Relaxed structures from a DFT study of interstitial B at the Σ9 (114)[1-10] symmetric tilt grain boundary in bcc Mo; one B atom per 0.21 nm² of boundary, pulled along its normal at 0 K with the lateral lattice held, 36-site bicrystal 4.5 Å across at its narrowest with boundaries 14 Å apart

They can include metastable forms, forms that only their symmetry keeps from distorting, and reference structures, such as a clean host or a free molecule. Many lattices were held, and may come from another functional. Learned potentials proposed many of the starting structures, and made any amorphous part.

A periodic cell (2 B and 36 Mo atoms), relaxed in r2SCAN with the lattice held, which leaves a compressive stress of 5.7 GPa along z:
38
Lattice="4.4621 0 0 -2.2311 4.7328 0 0 0 27.332" pbc="T T T"
Mo 1.114 1.126 0.117
B 3.345 1.331 0.116
Mo 1.113 3.819 0.115
Mo -1.117 3.138 1.483
Mo 3.343 0.548 2.252
Mo 1.112 2.609 2.907
Mo 1.112 0.025 3.629
Mo 3.343 2.108 4.389
Mo 1.112 4.207 5.114
Mo 1.112 1.577 5.846
Mo -1.119 3.687 6.559
Mo 3.342 1.047 7.338
Mo 1.111 3.158 8.051
Mo 1.111 0.528 8.784
Mo -1.12 2.627 9.508
Mo 1.111 4.71 10.268
Mo 1.11 2.125 10.99
Mo -1.121 4.186 11.645
Mo 3.34 1.596 12.415
Mo 1.11 0.915 13.782
B -1.123 3.403 13.782
Mo 1.108 3.608 13.783
Mo 3.34 1.596 15.149
Mo -1.121 4.186 15.919
Mo 1.11 2.125 16.573
Mo 1.111 4.71 17.295
Mo -1.12 2.627 18.055
Mo 1.111 0.527 18.78
Mo 1.111 3.158 19.512
Mo 3.342 1.047 20.225
Mo -1.12 3.687 21.004
Mo 1.112 1.576 21.717
Mo 1.112 4.206 22.45
Mo 3.343 2.107 23.174
Mo 1.112 0.024 23.934
Mo 1.112 2.609 24.656
Mo 3.343 0.548 25.311
Mo -1.117 3.138 26.08

A periodic cell (2 B and 36 Mo atoms), relaxed in r2SCAN with the lattice held, which leaves a tensile stress of 7.0 GPa along z:
38
Lattice="4.4621 0 0 -2.2311 4.7328 0 0 0 28.152" pbc="T T T"
Mo 1.11 1.101 0.114
B 3.342 1.3 0.119
Mo 1.109 3.786 0.119
Mo -1.12 3.098 1.53
Mo 3.342 0.516 2.316
Mo 1.11 2.591 3.005
Mo -1.12 4.731 3.751
Mo 3.343 2.083 4.523
Mo 1.112 4.193 5.27
Mo 1.113 1.565 6.025
Mo -1.119 3.681 6.755
Mo 3.343 1.047 7.559
Mo 1.112 3.163 8.289
Mo 1.112 0.535 9.044
Mo -1.118 2.645 9.791
Mo 1.114 4.73 10.564
Mo 1.114 2.137 11.309
Mo -1.117 4.212 11.998
Mo 3.344 1.631 12.785
Mo 1.116 0.943 14.195
B -1.117 3.429 14.195
Mo 1.114 3.628 14.2
Mo 3.344 1.63 15.606
Mo -1.118 4.212 16.393
Mo 1.114 2.138 17.081
Mo 1.113 4.73 17.826
Mo -1.118 2.644 18.599
Mo 1.112 0.535 19.347
Mo 1.112 3.163 20.101
Mo 3.343 1.047 20.832
Mo -1.119 3.681 21.635
Mo 1.112 1.565 22.365
Mo 1.112 4.194 23.12
Mo 3.342 2.084 23.867
Mo -1.12 4.73 24.64
Mo 1.11 2.591 25.386
Mo 3.342 0.516 26.074
Mo -1.12 3.098 26.861

A periodic cell (2 B and 36 Mo atoms), relaxed in r2SCAN with the lattice held, which leaves a tensile stress of 17.2 GPa along z:
38
Lattice="4.4621 0 0 -2.2311 4.7328 0 0 0 28.9719" pbc="T T T"
Mo 1.111 1.079 0.123
B 3.342 1.271 0.12
Mo 1.11 3.755 0.12
Mo -1.119 3.062 1.574
Mo 3.344 0.488 2.379
Mo 1.112 2.572 3.099
Mo -1.118 4.709 3.871
Mo 3.345 2.067 4.658
Mo 1.114 4.188 5.425
Mo 1.115 1.562 6.203
Mo -1.116 3.684 6.951
Mo 3.346 1.056 7.776
Mo 1.115 3.178 8.523
Mo 1.116 0.552 9.302
Mo -1.114 2.673 10.069
Mo 3.348 0.031 10.855
Mo 1.118 2.168 11.627
Mo -1.114 4.251 12.348
Mo 3.348 1.679 13.152
Mo 1.119 0.985 14.606
B -1.113 3.468 14.607
Mo 1.118 3.66 14.614
Mo 3.348 1.678 16.061
Mo -1.115 4.252 16.865
Mo 1.117 2.167 17.584
Mo 3.347 0.031 18.357
Mo -1.115 2.672 19.143
Mo 1.115 0.552 19.911
Mo 1.114 3.177 20.689
Mo 3.345 1.055 21.436
Mo -1.117 3.684 22.261
Mo 1.114 1.562 23.009
Mo 1.113 4.187 23.787
Mo 3.344 2.067 24.555
Mo -1.119 4.708 25.341
Mo 1.111 2.572 26.113
Mo 3.343 0.488 26.834
Mo -1.119 3.061 27.638

A periodic cell (2 B and 36 Mo atoms), relaxed in r2SCAN with the lattice held, which leaves a tensile stress of 25.2 GPa along z:
38
Lattice="4.4621 0 0 -2.2311 4.7328 0 0 0 29.7919" pbc="T T T"
Mo 1.114 1.041 0.123
B 3.345 1.229 0.121
Mo 1.114 3.71 0.121
Mo -1.116 3.01 1.618
Mo 3.346 0.445 2.441
Mo 1.114 2.538 3.191
Mo -1.116 4.676 3.992
Mo 3.346 2.043 4.795
Mo 1.115 4.174 5.58
Mo 1.116 1.554 6.382
Mo -1.115 3.683 7.147
Mo 3.346 1.058 7.991
Mo 1.115 3.188 8.755
Mo 1.116 0.568 9.558
Mo -1.115 2.698 10.343
Mo 3.347 0.066 11.146
Mo 1.117 2.204 11.947
Mo -1.115 4.297 12.697
Mo 3.348 1.732 13.521
Mo 1.118 1.032 15.016
B -1.113 3.513 15.017
Mo 1.118 3.7 15.016
Mo 3.348 1.732 16.514
Mo -1.114 4.297 17.337
Mo 1.118 2.203 18.087
Mo 3.348 0.066 18.888
Mo -1.114 2.698 19.691
Mo 1.117 0.567 20.476
Mo 1.116 3.188 21.278
Mo 3.347 1.058 22.042
Mo -1.115 3.683 22.887
Mo 1.117 1.554 23.652
Mo 1.116 4.174 24.453
Mo 3.346 2.043 25.239
Mo -1.115 4.676 26.042
Mo 1.115 2.538 26.843
Mo 3.347 0.445 27.593
Mo -1.116 3.009 28.416

A periodic cell (2 B and 36 Mo atoms), relaxed in r2SCAN with the lattice held, which leaves a tensile stress of 31.3 GPa along z:
38
Lattice="4.4621 0 0 -2.2311 4.7328 0 0 0 30.6119" pbc="T T T"
Mo 1.12 0.991 0.122
B 3.351 1.174 0.123
Mo 1.12 3.652 0.123
Mo -1.111 2.947 1.661
Mo 3.352 0.39 2.505
Mo 1.12 2.494 3.284
Mo -1.111 4.637 4.113
Mo 3.35 2.014 4.938
Mo 1.12 4.155 5.738
Mo 1.12 1.541 6.562
Mo -1.111 3.68 7.344
Mo 3.35 1.058 8.208
Mo 1.119 3.197 8.99
Mo 1.119 0.583 9.814
Mo -1.111 2.724 10.615
Mo 3.35 0.101 11.44
Mo 1.12 2.244 12.27
Mo -1.113 4.348 13.046
Mo 3.35 1.791 13.892
Mo 1.119 1.087 15.428
B -1.112 3.564 15.428
Mo 1.12 3.748 15.421
Mo 3.351 1.792 16.967
Mo -1.112 4.348 17.81
Mo 1.12 2.245 18.59
Mo 3.35 0.101 19.419
Mo -1.111 2.725 20.244
Mo 1.12 0.583 21.044
Mo 1.119 3.197 21.868
Mo 3.351 1.058 22.65
Mo -1.111 3.68 23.514
Mo 1.121 1.541 24.296
Mo 1.12 4.155 25.12
Mo 3.35 2.014 25.921
Mo -1.111 4.637 26.745
Mo 1.12 2.494 27.575
Mo 3.352 0.391 28.353
Mo -1.111 2.947 29.198

A periodic cell (2 B and 36 Mo atoms), relaxed in r2SCAN with the lattice held, which leaves a tensile stress of 35.5 GPa along z:
38
Lattice="4.4621 0 0 -2.2311 4.7328 0 0 0 31.4318" pbc="T T T"
Mo 1.118 0.927 0.122
B 3.349 1.107 0.122
Mo 1.119 3.582 0.122
Mo -1.113 2.874 1.696
Mo 3.349 0.327 2.563
Mo 1.118 2.437 3.366
Mo -1.112 4.59 4.22
Mo 3.349 1.976 5.072
Mo 1.119 4.13 5.885
Mo 1.12 1.525 6.736
Mo -1.112 3.677 7.537
Mo 3.35 1.061 8.423
Mo 1.118 3.214 9.224
Mo 1.119 0.608 10.075
Mo -1.111 2.763 10.888
Mo 3.35 0.147 11.741
Mo 1.12 2.302 12.592
Mo -1.111 4.411 13.4
Mo 3.351 1.866 14.265
Mo 1.12 1.156 15.842
B -1.111 3.631 15.84
Mo 1.12 3.811 15.853
Mo 3.351 1.863 17.412
Mo -1.112 4.412 18.281
Mo 1.121 2.301 19.081
Mo 3.351 0.149 19.937
Mo -1.111 2.762 20.788
Mo 1.119 0.608 21.602
Mo 1.118 3.213 22.452
Mo 3.35 1.061 23.254
Mo -1.111 3.676 24.139
Mo 1.12 1.524 24.941
Mo 1.119 4.13 25.791
Mo 3.349 1.975 26.605
Mo -1.112 4.59 27.456
Mo 1.117 2.437 28.31
Mo 3.349 0.326 29.113
Mo -1.113 2.874 29.981

A periodic cell (2 B and 36 Mo atoms), relaxed in r2SCAN with the lattice held, which leaves a tensile stress of 38.3 GPa along z:
38
Lattice="4.4621 0 0 -2.2311 4.7328 0 0 0 32.2518" pbc="T T T"
Mo 1.119 0.858 0.112
B 3.35 1.035 0.125
Mo 1.119 3.509 0.123
Mo -1.112 2.797 1.733
Mo 3.35 0.262 2.622
Mo 1.118 2.377 3.455
Mo -1.111 4.545 4.323
Mo 3.351 1.933 5.212
Mo 1.121 4.103 6.035
Mo 1.122 1.503 6.914
Mo -1.11 3.671 7.735
Mo 3.351 1.06 8.649
Mo 1.121 3.228 9.468
Mo 1.122 0.629 10.349
Mo -1.108 2.798 11.172
Mo 3.353 0.186 12.06
Mo 1.124 2.355 12.928
Mo -1.108 4.469 13.761
Mo 3.354 1.934 14.651
Mo 1.123 1.222 16.259
B -1.108 3.696 16.258
Mo 1.123 3.872 16.268
Mo 3.354 1.931 17.859
Mo -1.108 4.469 18.753
Mo 1.123 2.354 19.577
Mo 3.353 0.188 20.451
Mo -1.109 2.797 21.336
Mo 1.121 0.629 22.16
Mo 1.12 3.228 23.04
Mo 3.351 1.06 23.861
Mo -1.11 3.671 24.773
Mo 1.121 1.503 25.594
Mo 1.12 4.102 26.473
Mo 3.35 1.934 27.298
Mo -1.111 4.543 28.184
Mo 1.119 2.377 29.057
Mo 3.35 0.261 29.881
Mo -1.112 2.801 30.778

A periodic cell (2 B and 36 Mo atoms), relaxed in r2SCAN with the lattice held, which leaves a tensile stress of 40.2 GPa along z:
38
Lattice="4.4621 0 0 -2.2311 4.7328 0 0 0 33.0718" pbc="T T T"
Mo 1.117 0.813 0.112
B 3.348 0.986 0.124
Mo 1.117 3.459 0.122
Mo -1.114 2.746 1.759
Mo 3.348 0.226 2.684
Mo 1.116 2.341 3.545
Mo -1.113 4.527 4.419
Mo 3.349 1.909 5.354
Mo 1.119 4.094 6.184
Mo 1.121 1.494 7.095
Mo -1.111 3.676 7.925
Mo 3.351 1.062 8.873
Mo 1.12 3.244 9.702
Mo 1.122 0.644 10.613
Mo -1.108 2.829 11.443
Mo 3.354 0.21 12.377
Mo 1.124 2.396 13.25
Mo -1.107 4.511 14.112
Mo 3.356 1.992 15.037
Mo 1.125 1.277 16.675
B -1.107 3.751 16.672
Mo 1.124 3.922 16.691
Mo 3.356 1.984 18.297
Mo -1.107 4.511 19.227
Mo 1.124 2.394 20.076
Mo 3.354 0.212 20.958
Mo -1.108 2.826 21.887
Mo 1.122 0.643 22.718
Mo 1.12 3.242 23.628
Mo 3.351 1.062 24.46
Mo -1.11 3.673 25.403
Mo 1.121 1.493 26.236
Mo 1.119 4.091 27.145
Mo 3.349 1.909 27.977
Mo -1.113 4.524 28.908
Mo 1.117 2.341 29.789
Mo 3.348 0.224 30.639
Mo -1.115 2.75 31.57

A periodic cell (2 B and 36 Mo atoms), relaxed in r2SCAN with the lattice held, which leaves a tensile stress of 40.5 GPa along z:
38
Lattice="4.4621 0 0 -2.2311 4.7328 0 0 0 33.2768" pbc="T T T"
Mo 1.118 0.804 0.105
B 3.349 0.974 0.124
Mo 1.119 3.447 0.12
Mo -1.114 2.732 1.769
Mo 3.35 0.219 2.701
Mo 1.119 2.33 3.573
Mo -1.11 4.523 4.444
Mo 3.352 1.899 5.394
Mo 1.122 4.088 6.223
Mo 1.124 1.486 7.144
Mo -1.107 3.672 7.972
Mo 3.354 1.054 8.932
Mo 1.123 3.241 9.762
Mo 1.124 0.639 10.682
Mo -1.107 2.83 11.511
Mo 3.355 0.204 12.464
Mo 1.125 2.4 13.329
Mo -1.107 4.511 14.21
Mo 3.355 2.004 15.136
Mo 1.121 1.286 16.797
B -1.11 3.759 16.792
Mo 1.121 3.93 16.835
Mo 3.354 1.989 18.411
Mo -1.11 4.519 19.358
Mo 1.122 2.401 20.205
Mo 3.352 0.217 21.091
Mo -1.111 2.832 22.032
Mo 1.12 0.646 22.863
Mo 1.119 3.247 23.783
Mo 3.351 1.062 24.614
Mo -1.111 3.676 25.568
Mo 1.121 1.491 26.399
Mo 1.119 4.091 27.32
Mo 3.349 1.904 28.15
Mo -1.113 4.522 29.094
Mo 1.117 2.334 29.973
Mo 3.349 0.219 30.831
Mo -1.114 2.742 31.773

A periodic cell (2 B and 36 Mo atoms), relaxed in PBEsol with the lattice held, which leaves a compressive stress of 5.8 GPa along z:
38
Lattice="4.4291 0 0 -2.2146 4.6978 0 0 0 27.1301" pbc="T T T"
Mo 1.112 1.101 0.107
B 3.327 1.325 0.107
Mo 1.112 3.788 0.107
Mo -1.102 3.121 1.465
Mo 3.325 0.544 2.229
Mo 1.11 2.582 2.873
Mo 1.11 0.018 3.601
Mo 3.324 2.09 4.348
Mo 1.109 4.174 5.068
Mo 1.109 1.561 5.795
Mo -1.106 3.656 6.505
Mo 3.323 1.037 7.274
Mo 1.108 3.132 7.984
Mo 1.107 0.519 8.712
Mo -1.108 2.603 9.431
Mo 1.106 4.675 10.179
Mo 1.106 2.111 10.906
Mo -1.109 4.149 11.551
Mo 3.318 1.572 12.315
Mo 1.103 0.904 13.672
B -1.112 3.367 13.672
Mo 1.102 3.592 13.671
Mo 3.317 1.571 15.03
Mo -1.11 4.149 15.794
Mo 1.104 2.11 16.439
Mo 1.105 4.675 17.166
Mo -1.11 2.603 17.914
Mo 1.106 0.519 18.633
Mo 1.106 3.132 19.36
Mo 3.321 1.037 20.07
Mo -1.108 3.655 20.84
Mo 1.107 1.56 21.549
Mo 1.107 4.174 22.277
Mo 3.323 2.09 22.996
Mo 1.108 0.017 23.744
Mo 1.109 2.582 24.471
Mo 3.323 0.543 25.116
Mo -1.103 3.121 25.879

A periodic cell (2 B and 36 Mo atoms), relaxed in PBEsol with the lattice held, which leaves a tensile stress of 6.9 GPa along z:
38
Lattice="4.4291 0 0 -2.2146 4.6978 0 0 0 27.944" pbc="T T T"
Mo 1.1 1.084 0.112
B 3.315 1.302 0.111
Mo 1.099 3.764 0.111
Mo -1.114 3.09 1.51
Mo 3.314 0.519 2.291
Mo 1.099 2.571 2.971
Mo -1.115 4.696 3.723
Mo 3.314 2.072 4.481
Mo 1.1 4.166 5.223
Mo 1.1 1.555 5.974
Mo -1.115 3.655 6.7
Mo 3.314 1.041 7.493
Mo 1.099 3.141 8.219
Mo 1.1 0.53 8.97
Mo -1.115 2.624 9.713
Mo 3.315 0.001 10.47
Mo 1.101 2.125 11.222
Mo -1.114 4.177 11.903
Mo 3.314 1.606 12.683
Mo 1.101 0.933 14.083
B -1.115 3.395 14.083
Mo 1.1 3.613 14.083
Mo 3.314 1.606 15.482
Mo -1.114 4.177 16.262
Mo 1.101 2.125 16.943
Mo 3.315 0.001 17.695
Mo -1.115 2.624 18.452
Mo 1.1 0.53 19.195
Mo 1.099 3.141 19.946
Mo 3.314 1.042 20.672
Mo -1.115 3.655 21.464
Mo 1.1 1.555 22.191
Mo 1.1 4.166 22.942
Mo 3.314 2.073 23.684
Mo -1.116 4.696 24.442
Mo 1.099 2.572 25.193
Mo 3.314 0.519 25.875
Mo -1.114 3.09 26.655

A periodic cell (2 B and 36 Mo atoms), relaxed in PBEsol with the lattice held, which leaves a tensile stress of 17.4 GPa along z:
38
Lattice="4.4291 0 0 -2.2146 4.6978 0 0 0 28.7579" pbc="T T T"
Mo 1.097 1.054 0.122
B 3.312 1.269 0.116
Mo 1.096 3.729 0.116
Mo -1.116 3.05 1.557
Mo 3.313 0.484 2.355
Mo 1.097 2.547 3.07
Mo -1.116 4.667 3.849
Mo 3.313 2.048 4.617
Mo 1.1 4.151 5.38
Mo 1.101 1.543 6.156
Mo -1.114 3.648 6.9
Mo 3.315 1.039 7.711
Mo 1.1 3.144 8.455
Mo 1.101 0.536 9.231
Mo -1.112 2.639 9.993
Mo 3.317 0.021 10.762
Mo 1.104 2.14 11.541
Mo -1.112 4.203 12.255
Mo 3.317 1.638 13.054
Mo 1.104 0.958 14.494
B -1.111 3.419 14.494
Mo 1.104 3.632 14.488
Mo 3.317 1.638 15.935
Mo -1.112 4.203 16.733
Mo 1.103 2.14 17.449
Mo 3.317 0.02 18.228
Mo -1.113 2.639 18.996
Mo 1.101 0.536 19.759
Mo 1.1 3.144 20.535
Mo 3.315 1.039 21.278
Mo -1.114 3.648 22.09
Mo 1.1 1.543 22.834
Mo 1.099 4.151 23.61
Mo 3.313 2.048 24.372
Mo -1.116 4.667 25.14
Mo 1.097 2.548 25.919
Mo 3.312 0.485 26.636
Mo -1.116 3.049 27.433

A periodic cell (2 B and 36 Mo atoms), relaxed in PBEsol with the lattice held, which leaves a tensile stress of 25.5 GPa along z:
38
Lattice="4.4291 0 0 -2.2146 4.6978 0 0 0 29.5718" pbc="T T T"
Mo 1.095 1.017 0.127
B 3.309 1.228 0.117
Mo 1.095 3.686 0.116
Mo -1.119 2.999 1.596
Mo 3.311 0.44 2.414
Mo 1.096 2.513 3.161
Mo -1.118 4.632 3.97
Mo 3.311 2.022 4.752
Mo 1.098 4.133 5.533
Mo 1.099 1.53 6.333
Mo -1.116 3.642 7.094
Mo 3.313 1.036 7.923
Mo 1.099 3.148 8.684
Mo 1.099 0.545 9.484
Mo -1.114 2.657 10.265
Mo 3.315 0.046 11.047
Mo 1.102 2.166 11.854
Mo -1.114 4.238 12.604
Mo 3.316 1.68 13.421
Mo 1.102 0.994 14.901
B -1.112 3.451 14.901
Mo 1.103 3.662 14.899
Mo 3.316 1.68 16.381
Mo -1.114 4.239 17.198
Mo 1.101 2.166 17.948
Mo 3.315 0.046 18.755
Mo -1.114 2.657 19.538
Mo 1.1 0.546 20.318
Mo 1.099 3.149 21.119
Mo 3.313 1.037 21.879
Mo -1.116 3.643 22.709
Mo 1.098 1.53 23.47
Mo 1.098 4.134 24.27
Mo 3.311 2.022 25.051
Mo -1.118 4.633 25.833
Mo 1.096 2.514 26.64
Mo 3.311 0.441 27.391
Mo -1.119 2.998 28.207

A periodic cell (2 B and 36 Mo atoms), relaxed in PBEsol with the lattice held, which leaves a tensile stress of 31.7 GPa along z:
38
Lattice="4.4291 0 0 -2.2146 4.6978 0 0 0 30.3857" pbc="T T T"
Mo 1.098 0.976 0.111
B 3.313 1.185 0.116
Mo 1.099 3.641 0.117
Mo -1.115 2.947 1.635
Mo 3.314 0.395 2.472
Mo 1.099 2.479 3.257
Mo -1.115 4.603 4.091
Mo 3.314 2 4.892
Mo 1.1 4.119 5.687
Mo 1.101 1.521 6.512
Mo -1.114 3.641 7.29
Mo 3.315 1.038 8.138
Mo 1.101 3.158 8.916
Mo 1.102 0.561 9.74
Mo -1.112 2.68 10.536
Mo 3.317 0.078 11.337
Mo 1.103 2.202 12.172
Mo -1.112 4.286 12.954
Mo 3.318 1.733 13.791
Mo 1.104 1.041 15.309
B -1.11 3.497 15.308
Mo 1.104 3.706 15.298
Mo 3.318 1.735 16.828
Mo -1.112 4.286 17.664
Mo 1.104 2.203 18.45
Mo 3.317 0.08 19.284
Mo -1.111 2.683 20.086
Mo 1.102 0.563 20.88
Mo 1.101 3.161 21.705
Mo 3.316 1.041 22.483
Mo -1.113 3.644 23.331
Mo 1.101 1.524 24.108
Mo 1.101 4.121 24.933
Mo 3.315 2.002 25.728
Mo -1.114 4.605 26.53
Mo 1.099 2.48 27.365
Mo 3.315 0.397 28.147
Mo -1.115 2.949 28.984

A periodic cell (2 B and 36 Mo atoms), relaxed in PBEsol with the lattice held, which leaves a tensile stress of 36.1 GPa along z:
38
Lattice="4.4291 0 0 -2.2146 4.6978 0 0 0 31.1996" pbc="T T T"
Mo 1.101 0.919 0.129
B 3.316 1.127 0.117
Mo 1.102 3.581 0.118
Mo -1.113 2.884 1.666
Mo 3.316 0.339 2.528
Mo 1.1 2.431 3.339
Mo -1.113 4.563 4.199
Mo 3.316 1.969 5.025
Mo 1.102 4.098 5.833
Mo 1.102 1.508 6.684
Mo -1.112 3.639 7.481
Mo 3.316 1.042 8.348
Mo 1.101 3.172 9.147
Mo 1.102 0.582 9.997
Mo -1.112 2.711 10.803
Mo 3.316 0.115 11.63
Mo 1.103 2.248 12.488
Mo -1.112 4.339 13.304
Mo 3.317 1.796 14.162
Mo 1.103 1.096 15.716
B -1.112 3.551 15.715
Mo 1.103 3.759 15.719
Mo 3.317 1.794 17.265
Mo -1.112 4.339 18.126
Mo 1.104 2.247 18.94
Mo 3.317 0.114 19.797
Mo -1.111 2.71 20.625
Mo 1.102 0.58 21.432
Mo 1.102 3.171 22.284
Mo 3.316 1.04 23.08
Mo -1.112 3.637 23.948
Mo 1.103 1.506 24.746
Mo 1.102 4.097 25.597
Mo 3.316 1.967 26.403
Mo -1.112 4.564 27.231
Mo 1.101 2.43 28.088
Mo 3.317 0.339 28.905
Mo -1.113 2.881 29.762

A periodic cell (2 B and 36 Mo atoms), relaxed in PBEsol with the lattice held, which leaves a tensile stress of 38.9 GPa along z:
38
Lattice="4.4291 0 0 -2.2146 4.6978 0 0 0 32.0135" pbc="T T T"
Mo 1.099 0.858 0.134
B 3.314 1.067 0.12
Mo 1.101 3.521 0.122
Mo -1.114 2.819 1.695
Mo 3.315 0.282 2.581
Mo 1.1 2.379 3.42
Mo -1.114 4.523 4.297
Mo 3.314 1.931 5.157
Mo 1.101 4.074 5.974
Mo 1.102 1.489 6.856
Mo -1.112 3.633 7.673
Mo 3.315 1.041 8.567
Mo 1.101 3.185 9.384
Mo 1.101 0.6 10.266
Mo -1.112 2.743 11.084
Mo 3.317 0.15 11.944
Mo 1.103 2.295 12.819
Mo -1.112 4.393 13.66
Mo 3.317 1.856 14.548
Mo 1.101 1.154 16.121
B -1.113 3.608 16.123
Mo 1.101 3.816 16.116
Mo 3.315 1.858 17.703
Mo -1.114 4.392 18.584
Mo 1.102 2.296 19.431
Mo 3.315 0.15 20.303
Mo -1.114 2.743 21.165
Mo 1.1 0.6 21.982
Mo 1.1 3.186 22.863
Mo 3.314 1.042 23.679
Mo -1.113 3.634 24.576
Mo 1.101 1.489 25.39
Mo 1.101 4.075 26.274
Mo 3.314 1.931 27.089
Mo -1.114 4.526 27.953
Mo 1.099 2.378 28.823
Mo 3.314 0.282 29.673
Mo -1.115 2.816 30.554

A periodic cell (2 B and 36 Mo atoms), relaxed in PBEsol with the lattice held, which leaves a tensile stress of 40.9 GPa along z:
38
Lattice="4.4291 0 0 -2.2146 4.6978 0 0 0 32.8274" pbc="T T T"
Mo 1.099 0.82 0.123
B 3.313 1.026 0.124
Mo 1.099 3.481 0.123
Mo -1.116 2.771 1.726
Mo 3.313 0.248 2.635
Mo 1.097 2.345 3.515
Mo -1.117 4.507 4.392
Mo 3.312 1.907 5.298
Mo 1.098 4.063 6.122
Mo 1.098 1.476 7.037
Mo -1.116 3.631 7.863
Mo 3.312 1.038 8.795
Mo 1.097 3.193 9.62
Mo 1.097 0.606 10.536
Mo -1.117 2.761 11.36
Mo 3.312 0.163 12.265
Mo 1.098 2.324 13.144
Mo -1.117 4.421 14.021
Mo 3.312 1.897 14.937
Mo 1.097 1.188 16.534
B -1.117 3.644 16.535
Mo 1.097 3.85 16.531
Mo 3.312 1.898 18.136
Mo -1.116 4.421 19.047
Mo 1.099 2.325 19.928
Mo 3.314 0.163 20.806
Mo -1.116 2.762 21.711
Mo 1.098 0.605 22.535
Mo 1.098 3.194 23.452
Mo 3.313 1.038 24.277
Mo -1.114 3.632 25.21
Mo 1.1 1.477 26.035
Mo 1.099 4.064 26.951
Mo 3.314 1.908 27.776
Mo -1.116 4.507 28.681
Mo 1.098 2.346 29.559
Mo 3.313 0.247 30.438
Mo -1.116 2.772 31.354

A periodic cell (2 B and 36 Mo atoms), relaxed in PBEsol with the lattice held, which leaves a tensile stress of 42.0 GPa along z:
38
Lattice="4.4291 0 0 -2.2146 4.6978 0 0 0 33.6413" pbc="T T T"
Mo 1.101 0.798 0.133
B 3.316 0.998 0.128
Mo 1.101 3.457 0.129
Mo -1.117 2.743 1.74
Mo 3.313 0.234 2.695
Mo 1.099 2.326 3.611
Mo -1.118 4.51 4.48
Mo 3.312 1.89 5.445
Mo 1.097 4.064 6.272
Mo 1.097 1.465 7.224
Mo -1.118 3.636 8.046
Mo 3.311 1.03 9.027
Mo 1.096 3.2 9.85
Mo 1.096 0.602 10.8
Mo -1.119 2.775 11.628
Mo 3.31 0.156 12.593
Mo 1.094 2.339 13.459
Mo -1.121 4.431 14.379
Mo 3.309 1.925 15.327
Mo 1.093 1.208 16.948
B -1.122 3.666 16.947
Mo 1.093 3.867 16.953
Mo 3.31 1.921 18.556
Mo -1.12 4.431 19.514
Mo 1.094 2.338 20.428
Mo 3.311 0.154 21.297
Mo -1.119 2.773 22.263
Mo 1.096 0.599 23.09
Mo 1.096 3.199 24.044
Mo 3.31 1.026 24.864
Mo -1.118 3.634 25.848
Mo 1.099 1.462 26.67
Mo 1.098 4.061 27.621
Mo 3.312 1.887 28.447
Mo -1.116 4.507 29.415
Mo 1.1 2.324 30.281
Mo 3.314 0.232 31.201
Mo -1.116 2.739 32.152

A periodic cell (2 B and 36 Mo atoms), relaxed in PBEsol with the lattice held, which leaves a tensile stress of 42.1 GPa along z:
38
Lattice="4.4291 0 0 -2.2146 4.6978 0 0 0 33.8447" pbc="T T T"
B 3.318 0.995 0.133
Mo 1.104 3.454 0.131
Mo 1.104 0.797 0.151
Mo -1.112 2.743 1.743
Mo 3.317 0.237 2.707
Mo 1.102 2.326 3.626
Mo -1.115 4.516 4.493
Mo 3.315 1.889 5.478
Mo 1.1 4.069 6.3
Mo 1.101 1.464 7.267
Mo -1.114 3.642 8.078
Mo 3.313 1.026 9.081
Mo 1.097 3.204 9.899
Mo 1.098 0.598 10.858
Mo -1.116 2.781 11.682
Mo 3.313 0.145 12.68
Mo 1.096 2.342 13.527
Mo -1.118 4.426 14.477
Mo 3.312 1.931 15.429
Mo 1.093 1.204 17.07
B -1.122 3.663 17.064
Mo 1.092 3.862 17.096
Mo 3.31 1.914 18.667
Mo -1.12 4.425 19.638
Mo 1.094 2.334 20.549
Mo 3.31 0.147 21.422
Mo -1.119 2.77 22.399
Mo 1.097 0.593 23.225
Mo 1.097 3.196 24.187
Mo 3.312 1.02 25.002
Mo -1.117 3.633 25.998
Mo 1.099 1.457 26.819
Mo 1.099 4.06 27.774
Mo 3.313 1.881 28.601
Mo -1.116 4.514 29.596
Mo 1.101 2.32 30.446
Mo 3.317 0.233 31.387
Mo -1.113 2.733 32.353

A periodic cell (2 B and 36 Mo atoms), relaxed in RPBE with the lattice held, which leaves a compressive stress of 5.2 GPa along z:
38
Lattice="4.4933 0 0 -2.2466 4.7659 0 0 0 27.5231" pbc="T T T"
Mo 1.126 1.124 0.112
B 3.372 1.334 0.112
Mo 1.125 3.843 0.112
Mo -1.121 3.154 1.487
Mo 3.37 0.548 2.262
Mo 1.123 2.619 2.924
Mo 1.123 0.017 3.654
Mo 3.369 2.116 4.416
Mo 1.122 4.23 5.144
Mo 1.122 1.581 5.884
Mo -1.125 3.706 6.601
Mo 3.368 1.049 7.385
Mo 1.121 3.175 8.102
Mo 1.121 0.525 8.842
Mo -1.126 2.639 9.57
Mo 1.121 4.738 10.332
Mo 1.12 2.136 11.063
Mo -1.127 4.207 11.723
Mo 3.365 1.6 12.499
Mo 1.119 0.911 13.874
B -1.129 3.419 13.874
Mo 1.118 3.629 13.872
Mo 3.364 1.599 15.249
Mo -1.127 4.205 16.024
Mo 1.119 2.134 16.685
Mo 1.12 4.736 17.415
Mo -1.127 2.637 18.177
Mo 1.12 0.524 18.906
Mo 1.12 3.173 19.645
Mo 3.367 1.048 20.362
Mo -1.126 3.705 21.147
Mo 1.121 1.579 21.864
Mo 1.121 4.229 22.603
Mo 3.368 2.115 23.332
Mo 1.122 0.017 24.094
Mo 1.122 2.618 24.825
Mo 3.369 0.547 25.486
Mo -1.122 3.154 26.26
